Relaxed structures: amorphous SiO2/HfO2 with an oxide layer of 50% P and 50% Sn

Each slab has the added oxide between SiO2 below and HfO2 above. Learned potentials melted, quenched and relaxed it. DFT then relaxed only its middle, for up to 12 steps.

A slab (Hf24O114P4Si24Sn4), relaxed in r2SCAN:
170
Lattice="10.5 0 0 0 10.5 0 0 0 30" pbc="T T F"
O 6.755 5.609 5.405
O 3.919 6.022 5.396
O 9.316 6.219 5.413
O 10.026 8.776 5.412
O 8.464 3.611 5.58
O 1.366 6.71 5.578
O 8.96 0.891 5.794
Si 8.218 5.173 5.979
Si 10.4 7.28 5.98
O 2.693 2.35 6.092
O 5.055 3.831 6.146
Si 5.292 5.45 6.079
O 0.951 0.298 6.26
Si 9.948 10.167 6.262
Si 2.692 6.386 6.43
Si 8.991 2.382 6.499
O 4.995 1.237 6.787
Si 4.161 2.634 6.764
O 0.071 2.704 6.771
Si 1.38 1.749 6.858
O 3.12 7.67 7.324
O 5.401 6.365 7.446
O 5.299 9.043 7.398
O 2.547 5.173 7.523
O 8.339 5.241 7.598
O 10.437 7.407 7.611
O 9.418 9.768 7.76
Si 5.199 0.071 7.913
O 8.08 2.36 7.853
Si 4.609 7.704 7.981
O 3.86 3.095 8.286
O 1.715 1.569 8.421
O 6.625 0.3 8.621
Si 9.597 8.398 8.61
O 3.906 0.121 8.891
Si 3.162 4.442 8.851
O 8.208 7.57 8.88
Si 8.342 5.941 9.039
Si 7.597 1.499 9.155
O 4.896 7.662 9.539
Si 2.568 0.754 9.57
O 4.323 5.175 9.656
O 6.899 5.69 9.799
O 1.951 4.244 9.902
O 10.311 8.609 10.026
O 6.764 2.559 10.057
O 9.417 5.421 10.117
Si 5.434 6.231 10.148
O 8.72 0.952 10.229
O 2.167 9.879 10.391
O 2.444 1.831 10.763
O 4.735 1.478 11.32
Si 5.996 2.454 11.457
Si 1.904 4.518 11.495
Si 10.079 8.527 11.632
Si 9.662 5.528 11.724
O 2.508 6.01 11.685
O 5.184 6.622 11.686
O 5.577 3.916 11.917
O 0.36 4.477 12.014
O 8.669 9.207 12.04
Si 2.271 9.624 11.992
O 10.123 7.004 12.111
Sn 8.548 0.626 12.201
Si 3.356 1.817 12.168
O 2.83 3.491 12.437
Si 3.727 6.844 12.373
O 3.251 8.392 12.438
O 0.744 9.301 12.431
O 6.901 1.645 12.636
O 8.276 5.353 12.624
O 2.758 0.427 12.825
Sn 4.646 4.227 13.634
O 9.554 1.321 13.723
O 4.394 2.143 13.707
O 4.045 6.104 13.758
P 7.956 4.946 14.132
O 8.979 3.771 14.236
O 6.556 4.395 14.33
O 7.485 10.134 14.467
Hf 5.753 0.962 14.728
Si 9.039 2.313 14.892
O 9.628 8.87 15.103
O 4.799 9.766 15.081
O 8.17 6.038 15.189
O 0.84 4.503 15.394
O 3.932 4.241 15.529
P 8.179 9.294 15.53
O 7.605 1.968 15.584
O 2.932 6.739 15.892
O 10.081 2.388 16.135
O 7.226 8.248 16.071
Sn 3.656 8.582 16.098
O 2.088 9.791 16.229
O 5.235 1.875 16.336
P 0.759 3.462 16.416
P 3.817 5.556 16.388
O 1.964 2.498 16.519
O 5.228 6.106 16.596
Sn 0.179 9.661 16.695
O 8.589 10.117 16.858
Hf 7.306 6.351 17.157
Hf 3.726 2.736 17.399
O 7.757 4.466 17.367
Hf 7.138 2.578 17.608
O 3.119 4.919 17.586
O 0.499 3.98 17.871
O 5.459 3.611 18.144
O 0.739 8.326 18.07
O 3.611 8.387 18.051
O 0.581 0.508 18.153
O 6.362 0.538 18.311
O 3.546 0.924 18.44
O 8.643 7.371 18.398
O 6.119 7.7 18.38
Hf 7.341 9.282 18.623
Hf 2.298 9.795 18.8
O 8.565 1.985 18.887
O 3.184 3.288 19.433
Hf 1.491 4.356 19.554
Hf 10.155 7.851 19.73
O 8.945 9.641 19.734
Hf 9.975 1.022 19.786
Hf 4.644 7.606 19.842
Hf 5.014 0.652 19.865
Hf 4.864 4.391 19.935
O 3.482 5.969 19.925
O 0.671 6.12 20.204
O 3.646 9.526 20.233
O 0.732 2.591 20.3
O 6.017 6.017 20.331
O 0.912 9.512 20.327
O 6.173 9.459 20.309
O 5.804 2.481 20.378
O 4.819 0.783 21.974
O 10.069 0.788 21.971
O 4.823 4.283 21.974
O 10.072 4.289 21.973
O 4.825 7.788 21.977
O 10.076 7.781 21.974
O 2.094 0.782 22.167
O 7.344 0.784 22.17
O 2.098 4.283 22.169
O 7.348 4.284 22.168
O 2.103 7.782 22.168
O 7.35 7.781 22.17
Hf 0.98 2.533 22.455
Hf 6.229 2.534 22.457
Hf 0.982 6.034 22.458
Hf 6.234 6.033 22.458
Hf 0.983 9.531 22.454
Hf 6.231 9.532 22.459
Hf 3.565 0.781 23.556
Hf 8.815 0.783 23.555
Hf 3.565 4.281 23.558
Hf 8.817 4.284 23.557
Hf 3.569 7.782 23.559
Hf 8.819 7.782 23.558
O 4.857 2.533 23.926
O 10.107 2.536 23.924
O 4.86 6.03 23.927
O 10.111 6.033 23.929
O 4.86 9.534 23.931
O 10.109 9.535 23.922
O 2.416 2.531 23.984
O 7.667 2.535 23.985
O 2.419 6.033 23.988
O 7.67 6.033 23.987
O 2.418 9.531 23.983
O 7.669 9.532 23.984

A slab (Hf24O114P4Si24Sn4), relaxed in r2SCAN:
170
Lattice="10.5 0 0 0 10.5 0 0 0 30" pbc="T T F"
O 10.09 9.16 5.31
O 9.346 1.275 5.394
O 10.116 6.56 5.38
O 9.196 4.045 5.526
O 2.081 8.043 5.619
Si 0.441 7.893 5.891
O 7.469 5.895 6.06
Si 9.2 10.285 6.086
Si 9.087 5.543 6.171
O 4.703 9.292 6.21
O 7.614 9.796 6.182
Si 9.341 2.633 6.315
O 5.853 1.203 6.376
O 4.55 5.86 6.367
Si 3.198 8.731 6.692
Si 6.062 10.117 6.721
O 5.995 3.833 6.837
Si 6.083 5.442 6.833
O 0.166 2.857 7.217
Si 6.465 2.39 7.319
O 8.076 2.392 7.295
O 2.293 9.936 7.286
O 0.282 7.858 7.533
O 10.027 10.475 7.491
O 1.754 5.787 7.634
Si 3.392 6.002 7.568
O 9.614 5.577 7.748
O 3.493 7.612 7.844
Si 1.002 10.329 8.185
O 6.267 6.156 8.276
Si 0.398 6.431 8.343
O 6.15 9.936 8.338
O 3.85 4.76 8.538
O 1.461 1.271 8.767
O 6.029 2.026 8.837
Si 0.568 2.601 8.759
Si 6.123 0.538 9.546
O 1.497 3.74 9.454
O 0.771 9.43 9.487
O 9.677 2.383 9.581
Si 2.9 4.447 9.839
Si 6.899 6.258 9.817
O 0.27 6.563 9.894
O 7.605 0.551 10.244
O 8.289 7.068 10.197
O 5.684 7.116 10.424
O 4.81 0.163 10.5
O 2.645 5.998 10.461
O 7.074 4.82 10.606
Si 8.868 1.51 10.694
O 3.752 3.687 10.954
Si 9.725 7.09 11.012
Si 0.564 9.819 11.032
O 10.051 0.569 11.336
O 2.115 10.186 11.492
O 10.269 8.513 11.592
Si 3.741 10.002 11.567
O 8.173 2.599 11.672
O 2.026 5.952 11.684
O 3.97 8.424 11.818
Si 5.15 7.295 11.921
Si 7.267 3.91 11.966
O 9.816 6.089 12.26
Si 4.368 4.252 12.352
O 4.619 5.851 12.448
O 5.793 3.487 12.503
O 6.352 7.832 12.824
O 4.143 0.269 12.992
O 7.969 4.672 13.223
O 10.451 3.713 13.447
Si 9.55 5.021 13.434
O 3.31 3.797 13.48
P 3.862 10.302 14.444
O 8.456 7.625 14.72
O 0.429 7.986 14.702
Sn 6.514 8.101 14.743
O 2.395 9.911 14.654
O 7.309 10.016 14.715
O 4.611 8.993 14.769
Sn 0.115 2.288 14.898
O 9.904 5.704 14.93
Sn 2.395 7.774 14.89
Si 2.964 4.079 15.02
O 4.301 0.957 15.329
O 2.803 5.696 15.398
O 5.697 6.447 15.389
P 9.758 7.205 15.366
O 1.791 3.2 15.63
O 4.336 3.805 15.873
P 7.615 10.169 16.217
Hf 5.282 2.186 16.56
O 9.093 10.057 16.577
O 6.915 0.966 16.666
O 6.773 3.642 16.682
O 9.412 3.496 16.751
Sn 4.387 6.109 16.762
O 6.825 8.913 16.811
O 9.857 7.397 16.866
O 2.994 7.762 16.907
P 8.051 3.627 17.457
O 4.284 1.994 18.209
O 4.083 4.854 18.311
O 8.262 4.893 18.338
O 5.385 6.967 18.294
Hf 9.732 8.959 18.388
O 1.117 10.022 18.369
O 8.192 2.499 18.528
O 1.128 2.22 18.555
O 1.23 4.737 18.642
O 4.556 9.666 18.707
Hf 2.664 8.734 18.764
O 7.986 10.105 18.79
Hf 2.823 3.32 18.93
Hf 10.124 3.482 18.955
Hf 6.448 8.654 18.995
O 8.366 7.622 19.132
O 0.725 7.675 19.203
Hf 4.749 5.922 20.036
O 3.073 7.151 19.971
Hf 1.049 0.742 20.081
Hf 4.615 0.76 20.073
Hf 7.901 5.955 20.134
Hf 1.309 6.064 20.123
Hf 7.967 1.026 20.154
O 6.21 1.893 20.184
O 2.895 1.931 20.374
O 9.855 2.07 20.371
O 6.351 4.698 20.505
O 9.851 4.961 20.477
O 6.291 7.239 20.509
O 2.701 9.894 20.521
O 9.94 9.936 20.452
O 2.933 4.641 20.573
O 6.3 9.925 20.619
O 1.092 0.593 22.208
O 4.603 0.587 22.213
O 8.103 0.592 22.21
O 1.087 5.84 22.206
O 4.602 5.837 22.207
O 8.091 5.843 22.208
O 1.092 3.317 22.399
O 4.595 3.311 22.397
O 8.092 3.316 22.401
O 1.097 8.567 22.395
O 4.6 8.564 22.4
O 8.098 8.565 22.405
Hf 2.844 4.43 22.686
Hf 6.344 4.434 22.691
Hf 9.841 4.435 22.689
Hf 2.848 9.683 22.692
Hf 6.351 9.683 22.695
Hf 9.848 9.687 22.692
Hf 1.093 1.85 23.791
Hf 4.596 1.849 23.792
Hf 8.095 1.849 23.792
Hf 1.094 7.1 23.785
Hf 4.597 7.097 23.789
Hf 8.097 7.097 23.793
O 2.845 0.558 24.159
O 6.352 0.559 24.163
O 9.848 0.559 24.166
O 2.844 2.999 24.217
O 6.341 3 24.221
O 9.843 3.001 24.219
O 2.844 5.807 24.151
O 6.346 5.808 24.165
O 9.842 5.809 24.161
O 2.845 8.247 24.217
O 6.345 8.249 24.222
O 9.851 8.25 24.219

A slab (Hf24O114P4Si24Sn4), relaxed in r2SCAN:
170
Lattice="10.5 0 0 0 10.5 0 0 0 30" pbc="T T F"
O 8.869 8.301 5.33
O 10.175 5.834 5.451
O 0.759 0.532 5.588
O 0.396 3.266 5.633
O 6.502 7.397 5.577
O 6.655 10.052 5.58
O 6.299 2.237 5.717
O 8.28 4 5.732
O 0.887 8.255 5.892
Si 10.03 7.358 6.018
Si 7.415 8.677 5.974
Si 9.808 4.388 6.126
O 5.803 4.938 6.129
Si 6.811 3.659 6.323
Si 0.844 1.93 6.438
Si 6.358 0.833 6.561
Si 0.954 9.727 6.573
Si 6.037 6.415 6.772
O 2.39 1.992 7.001
O 2.43 9.941 7.241
O 4.859 0.7 7.277
O 4.779 7.23 7.414
O 7.738 0.859 7.46
O 10.222 1.77 7.638
O 9.678 7.114 7.581
O 7.6 8.695 7.617
O 10.159 9.803 7.595
Si 3.263 0.778 7.712
O 9.866 4.404 7.741
O 6.827 3.411 7.92
O 7.197 6.24 7.931
Si 9.21 0.554 8.107
Si 8.287 7.394 8.349
O 2.878 5.903 8.482
O 4.265 3.652 8.739
Si 3.914 7.117 8.758
Si 5.812 3.343 9.177
O 1.574 3.91 9.177
Si 10.489 4.263 9.216
O 3.135 1.018 9.262
Si 3.033 4.525 9.313
O 2.971 8.247 9.447
O 9.012 0.314 9.691
O 5.886 1.9 9.884
O 5.005 6.786 9.934
O 8.597 7.604 9.918
O 9.973 3.033 10.12
O 10.093 5.533 10.123
O 6.183 4.474 10.265
Si 2.756 0.754 10.789
O 3.56 4.851 10.834
Si 9.761 6.924 10.847
Si 2.123 8.398 10.836
Si 5.08 5.487 10.896
O 0.679 7.678 10.887
O 1.816 9.965 10.952
Si 8.671 0.305 11.274
O 1.718 1.903 11.263
Si 5.718 1.236 11.36
O 7.056 0.285 11.502
O 4.22 0.557 11.476
Si 0.205 2.503 11.46
O 9.517 1.521 11.977
O 3.025 7.974 12.128
O 9.336 9.582 12.127
O 9.066 6.752 12.337
O 5.579 5.794 12.364
O 5.754 2.304 12.54
O 0.54 3.626 12.592
P 2.612 8.01 13.687
O 1.448 9.07 13.717
Si 6.133 5.34 13.798
Sn 10.227 9.956 13.845
P 8.714 6.815 13.863
Si 1.206 3.111 13.982
O 2.831 3.472 14.059
O 6.965 4.05 14.146
O 7.174 6.619 14.065
O 2.239 6.66 14.126
O 0.734 1.508 14.153
Sn 6.388 2.112 14.388
O 8.978 8.23 14.425
O 3.789 8.668 14.435
O 4.684 5.232 14.635
O 9.486 5.755 14.574
O 8.255 1.627 14.661
O 5.616 0.421 15.052
P 3.849 3.998 15.148
O 0.446 3.715 15.268
O 4.813 2.886 15.498
O 9.743 10.258 15.738
Hf 9.843 1.963 15.779
Hf 4.619 9.619 16.064
O 3.078 4.456 16.345
Hf 10.218 5.431 16.551
O 6.54 8.729 16.592
O 2.733 10.436 16.554
O 1.291 6.515 16.65
Hf 8.503 8.815 16.718
O 9.096 3.316 17
O 9.061 6.979 17.015
O 0.857 1.531 17.086
O 4.289 7.793 17.206
Hf 3.073 6.261 17.352
P 1.773 0.434 17.618
O 4.846 10.251 18.207
O 0.894 9.822 18.265
O 8.175 9.959 18.331
O 0.278 4.653 18.441
O 4.703 5.034 18.506
Hf 5.781 8.487 18.668
O 2.454 1.057 18.883
O 7.775 4.702 18.852
Hf 9.323 3.274 19.006
Sn 6.048 3.632 19.169
O 2.434 6.483 19.208
O 7.498 2.192 19.355
O 7.328 7.542 19.384
O 9.959 1.528 19.795
O 4.765 2.318 19.825
Hf 4.261 0.473 20.014
O 4.635 7.653 20.003
Hf 8.034 0.329 20.067
Hf 0.792 0.049 20.219
Sn 0.862 5.592 20.183
O 9.923 6.911 20.176
Hf 4.157 5.821 20.325
Hf 8.148 6.098 20.307
O 6.139 10.021 20.485
O 9.638 4.37 20.757
O 2.519 4.594 20.816
O 6.038 4.822 20.794
O 9.597 9.683 20.776
O 2.629 9.906 20.791
O 0.847 0.522 22.395
O 4.351 0.518 22.394
O 7.856 0.521 22.398
O 0.851 5.773 22.407
O 4.353 5.768 22.403
O 7.859 5.77 22.402
O 0.854 3.246 22.602
O 4.351 3.241 22.592
O 7.856 3.244 22.597
O 0.855 8.493 22.594
O 4.356 8.491 22.588
O 7.859 8.493 22.592
Hf 2.604 4.36 22.89
Hf 6.104 4.359 22.883
Hf 9.605 4.362 22.891
Hf 2.606 9.608 22.874
Hf 6.107 9.608 22.877
Hf 9.607 9.612 22.88
Hf 0.853 1.77 23.984
Hf 4.352 1.77 23.98
Hf 7.853 1.773 23.984
Hf 0.856 7.026 23.989
Hf 4.357 7.024 23.984
Hf 7.858 7.024 23.985
O 2.601 0.477 24.345
O 6.103 0.477 24.35
O 9.603 0.48 24.355
O 2.605 2.919 24.417
O 6.1 2.919 24.407
O 9.603 2.921 24.416
O 2.606 5.731 24.36
O 6.108 5.729 24.355
O 9.605 5.732 24.364
O 2.609 8.174 24.408
O 6.107 8.171 24.406
O 9.607 8.176 24.412

A slab (Hf24O114P4Si24Sn4), relaxed in r2SCAN:
170
Lattice="10.5 0 0 0 10.5 0 0 0 30" pbc="T T F"
O 4.819 0.511 5.48
O 2.461 5.691 5.644
O 5.513 8.206 5.632
O 1.726 8.403 5.747
O 7.354 10.024 5.748
O 10.147 10.12 5.72
O 2.208 0.648 5.808
O 3.628 3.132 5.834
O 5.112 5.533 5.821
O 7.657 6.452 5.785
O 10.402 6.494 6.014
Si 5.764 9.775 6.075
Si 3.611 1.467 6.157
Si 3.704 4.766 6.247
Si 6.106 6.777 6.224
Si 1.202 9.896 6.227
Si 1.471 6.856 6.282
Si 8.765 9.824 6.565
Si 8.962 6.721 6.756
O 8.879 8.307 7.161
O 5.441 9.821 7.682
O 8.666 0.412 7.754
O 3.866 1.414 7.757
O 6.324 6.992 7.829
O 1.096 9.805 7.831
O 8.414 3.063 7.902
O 3.632 4.993 7.867
O 1.766 6.825 7.891
O 8.94 5.704 8.036
Si 5.03 0.634 8.574
O 6.371 1.542 8.624
Si 7.987 1.631 8.551
Si 3.048 6.274 8.712
Si 8.961 4.293 8.832
O 0.432 1.51 8.883
O 4.09 7.516 8.91
O 0.04 3.918 9.193
Si 5.651 7.209 9.264
Si 0.786 10.489 9.279
O 2.557 2.665 9.737
Si 0.927 2.746 9.802
O 6.212 8.519 9.985
O 4.474 0.566 10.053
O 8.522 1.56 10.089
O 10.021 9.877 10.129
O 8.047 4.367 10.163
O 2.466 5.862 10.169
O 5.913 5.885 10.212
O 2.018 0.153 10.362
Si 3.137 1.351 10.549
Si 8.946 0.28 10.994
Si 6.741 4.735 11.018
O 0.695 2.557 11.39
O 5.795 3.493 11.439
O 7.576 10.103 11.444
Si 6.429 8.985 11.51
Si 1.757 6.058 11.615
O 0.26 5.456 11.704
O 3.623 1.979 11.962
O 1.784 7.632 12.114
O 5.058 9.429 12.231
O 7.021 7.741 12.311
O 9.654 0.753 12.374
O 7.407 5.281 12.479
Si 4.941 2.696 12.605
Si 10.446 2.114 12.742
O 2.632 5.165 12.655
O 4.983 6.23 12.95
Si 6.54 6.544 13.225
O 9.539 3.296 13.29
Sn 9.562 5.271 13.288
O 9.404 7.312 13.27
O 5.791 1.575 13.383
Si 3.892 5.25 13.625
O 4.495 3.766 13.74
Sn 0.627 8.04 13.654
O 1.064 1.659 13.893
Sn 5.068 10.354 13.932
O 3.076 0.185 13.959
P 1.765 0.501 14.649
O 6.893 9.538 14.638
O 0.836 9.744 14.603
O 1.162 6.394 14.687
O 6.829 6.606 14.758
O 3.531 5.859 15.1
O 9.285 5.319 15.218
P 2.163 6.115 15.852
O 4.844 9.694 15.865
O 1.985 0.949 16.092
P 6.387 9.523 16.098
Hf 8.022 6.266 16.282
O 9.377 8.387 16.302
O 1.819 4.848 16.6
O 2.241 7.401 16.644
O 6.909 0.267 16.809
O 9.837 0.46 16.859
O 7.105 4.668 16.875
O 6.701 8.255 16.927
P 9.693 9.486 17.267
Sn 1.1 1.276 17.878
O 0.5 9.282 18.095
O 0.145 2.996 18.218
O 2.624 2.53 18.535
O 0.474 6.174 18.536
O 8.31 6.32 18.524
O 8.613 9.469 18.479
O 3.072 9.394 18.555
Hf 7.111 0.917 18.699
O 8.058 2.712 18.703
Hf 1.621 4.473 18.729
O 3.042 6.037 18.695
O 5.817 6.262 18.673
Hf 1.909 7.762 18.735
Hf 7.003 4.543 18.807
O 5.495 1.86 19.014
Hf 6.873 7.922 19.109
O 6.034 9.787 19.26
O 0.289 0.881 19.748
Hf 9.572 2.731 20.026
O 5.404 4.218 20.049
Hf 4.018 2.599 20.051
Hf 4.404 6.026 20.137
Hf 9.691 6.188 20.096
Hf 4.21 9.506 20.128
Hf 9.804 9.63 20.231
O 0.261 4.388 20.31
O 0.364 7.957 20.3
O 8.298 0.796 20.52
O 2.905 4.328 20.539
O 8.269 4.501 20.527
O 5.455 7.796 20.526
O 3.294 0.799 20.645
O 2.969 7.824 20.586
O 8.303 7.934 20.599
O 4.185 2.606 22.235
O 4.18 6.104 22.234
O 4.186 9.619 22.236
O 9.437 2.606 22.253
O 9.432 6.109 22.252
O 9.441 9.616 22.253
O 1.655 2.606 22.439
O 6.911 2.608 22.445
O 1.652 6.105 22.436
O 6.907 6.11 22.439
O 1.658 9.607 22.441
O 6.912 9.611 22.444
Hf 2.772 0.858 22.721
Hf 8.027 0.859 22.738
Hf 2.768 4.356 22.719
Hf 8.023 4.358 22.735
Hf 2.767 7.856 22.717
Hf 8.022 7.859 22.736
Hf 0.189 2.603 23.836
Hf 5.432 2.607 23.826
Hf 0.187 6.104 23.835
Hf 5.431 6.107 23.823
Hf 0.191 9.606 23.836
Hf 5.435 9.611 23.824
O 4.141 0.863 24.197
O 9.395 0.858 24.215
O 4.138 4.359 24.192
O 9.391 4.357 24.209
O 4.138 7.86 24.186
O 9.392 7.858 24.209
O 1.338 0.855 24.256
O 6.581 0.858 24.258
O 1.334 4.355 24.253
O 6.577 4.361 24.253
O 1.334 7.852 24.251
O 6.577 7.858 24.255

A slab (Hf24O114P4Si24Sn4), relaxed in r2SCAN:
170
Lattice="10.5 0 0 0 10.5 0 0 0 30" pbc="T T F"
O 3.032 5.545 5.332
O 3.666 2.724 5.409
O 1.016 7.548 5.367
O 8.821 7.913 5.634
O 10.329 9.98 5.558
O 4.324 0.111 5.794
O 6.169 8.656 5.757
O 1.853 0.997 5.94
O 6.963 6.157 5.997
Si 2.386 6.914 6.014
O 3.54 8.05 5.995
Si 10.304 8.427 6.036
O 9.912 2.078 6.054
Si 3.625 4.202 6.099
Si 3.38 1.358 6.261
Si 7.364 7.682 6.301
Si 4.714 9.126 6.338
Si 0.332 0.782 6.376
O 7.902 3.769 6.486
O 5.187 4.408 6.466
O 10.488 4.592 6.778
Si 6.7 4.818 6.843
Si 9.413 3.357 6.921
O 2.556 3.998 7.322
O 1.871 6.428 7.498
Si 1.29 4.928 7.734
O 10.494 8.426 7.666
O 3.558 1.579 7.868
O 7.48 7.823 7.9
O 4.841 9.188 7.94
O 0.295 0.471 7.979
O 9.469 2.91 8.482
O 6.757 5.049 8.455
Si 10.331 9.633 8.755
O 4.723 3.605 9.082
Si 4.266 2.05 9.174
O 5.517 0.965 9.251
O 0.812 4.535 9.259
Si 7.76 8.338 9.406
O 8.868 9.536 9.37
Si 5.207 9.857 9.354
Si 6.077 4.243 9.702
Si 10.309 3.345 9.833
O 6.405 8.982 9.96
O 0.942 9.946 10.009
O 3.037 1.747 10.165
O 0.576 2.021 10.338
O 6.803 2.94 10.326
O 4.011 9.808 10.427
O 8.305 7.231 10.451
Si 1.662 0.865 10.567
O 5.727 5.288 10.875
O 9.458 3.809 11.169
O 7.544 0.553 11.469
Si 6.649 1.879 11.578
Si 3.953 0.209 11.813
O 5.089 1.418 11.926
O 2.347 0.495 12.02
Si 8.498 7.272 12.09
Si 5.874 5.78 12.398
O 10.096 7.017 12.417
Si 9.028 3.092 12.618
O 4.821 6.98 12.608
O 9.833 1.695 12.703
O 7.402 2.776 12.727
O 7.424 6.17 12.672
O 2.257 7.759 12.707
O 8.075 8.685 12.713
Sn 8.897 10.469 12.81
O 4.337 9.575 12.895
O 0.237 9.55 13.063
Si 0.693 7.945 13.203
Si 3.793 8.081 13.155
O 5.365 4.541 13.383
O 9.257 3.943 13.981
O 0.659 7.838 14.822
O 3.931 8.093 14.804
O 9.081 0.132 14.857
P 5.297 4.314 14.936
O 2.365 10.074 15.03
O 4.948 2.884 15.31
O 4.139 5.344 15.296
Sn 0.421 9.807 15.259
O 6.594 4.762 15.538
P 3.523 9.318 15.687
Hf 8.57 4.098 15.796
O 8.783 6.105 15.837
O 4.614 10.364 15.833
O 0.859 1.527 16.188
O 7.507 2.311 16.25
O 2.413 3.565 16.607
Sn 8.696 0.682 16.833
Hf 5.583 1.407 16.791
O 10.36 3.714 16.766
P 1.061 2.788 16.979
Sn 3.134 5.501 16.966
O 3.128 8.591 16.976
O 10.106 9.738 17.034
P 8.62 6.701 17.239
O 6.912 10.445 17.233
O 7.439 7.666 17.358
O 9.941 7.311 17.662
O 8.354 5.438 18.156
O 4.7 2.348 18.298
O 4.522 5.082 18.344
O 9.21 1.607 18.434
O 1.829 5.297 18.428
O 1.411 2.537 18.509
O 4.904 10.309 18.607
O 1.519 10.274 18.764
Hf 6.603 8.902 18.892
Hf 10.421 8.87 18.995
Hf 3.205 9.126 19.046
Hf 3.204 3.486 19.053
O 8.499 9.584 19.146
O 4.687 7.739 19.301
O 1.773 7.792 19.486
O 6.973 7.167 20.02
Hf 8.57 0.972 20.222
O 6.797 1.941 20.179
Hf 8.46 5.773 20.235
Hf 5.196 6.01 20.192
O 9.953 7.201 20.238
Hf 5.093 1.016 20.291
Hf 1.28 1.087 20.343
Hf 1.193 6.058 20.286
O 3.2 2.137 20.466
O 3.237 4.934 20.639
O 10.175 2.051 20.748
O 10.224 4.748 20.684
O 6.694 4.753 20.699
O 6.488 9.934 20.69
O 10.379 10.01 20.738
O 3.302 10.058 20.777
O 1.469 0.675 22.37
O 4.976 0.677 22.365
O 8.479 0.671 22.374
O 1.465 5.923 22.371
O 4.975 5.922 22.367
O 8.471 5.922 22.37
O 1.469 3.398 22.559
O 4.972 3.401 22.56
O 8.47 3.394 22.56
O 8.48 8.647 22.562
O 1.474 8.65 22.562
O 4.978 8.652 22.55
Hf 3.227 9.77 22.848
Hf 6.73 9.77 22.849
Hf 3.22 4.519 22.852
Hf 6.724 4.519 22.854
Hf 10.219 4.517 22.852
Hf 10.226 9.77 22.86
Hf 4.974 1.935 23.949
Hf 4.973 7.187 23.944
Hf 1.472 1.934 23.951
Hf 8.472 1.933 23.955
Hf 1.47 7.184 23.951
Hf 8.473 7.182 23.952
O 3.228 0.646 24.316
O 6.724 0.646 24.318
O 10.227 0.645 24.331
O 3.221 5.898 24.317
O 6.724 5.896 24.323
O 10.221 5.893 24.323
O 3.221 3.087 24.379
O 6.721 3.087 24.384
O 10.22 3.086 24.38
O 3.227 8.337 24.373
O 6.721 8.338 24.374
O 10.223 8.335 24.387
